Relaxed crystal structures

SrSi (Immm), relaxed in r2SCAN:
{"group": "Immm", "cell": {"a": 12.903, "b": 4.815, "c": 18.022}, "sites": [["Sr", "2d", 0.5, 0, 0.5], ["Sr", "2b", 0, 0.5, 0.5], ["Sr", "4f", 0.293, 0.5, 0], ["Sr", "4i", 0, 0, 0.3301], ["Sr", "8m", 0.334, 0, 0.3122], ["Si", "4i", 0, 0, 0.1419], ["Si", "8m", 0.1558, 0, 0.0679], ["Si", "8m", 0.3198, 0, 0.1293]]}

SrSi (P21/c), relaxed in r2SCAN:
{"group": "P2_1/c", "cell": {"a": 6.336, "b": 6.215, "c": 11.964, "beta": 110.77}, "sites": [["Sr", "4e", 0.1988, 0.4063, 0.3207], ["Sr", "4e", 0.2598, 0.6721, 0.0306], ["Si", "4e", 0.3356, 0.9087, 0.2814], ["Si", "4e", 0.3325, 0.1733, 0.1227]]}
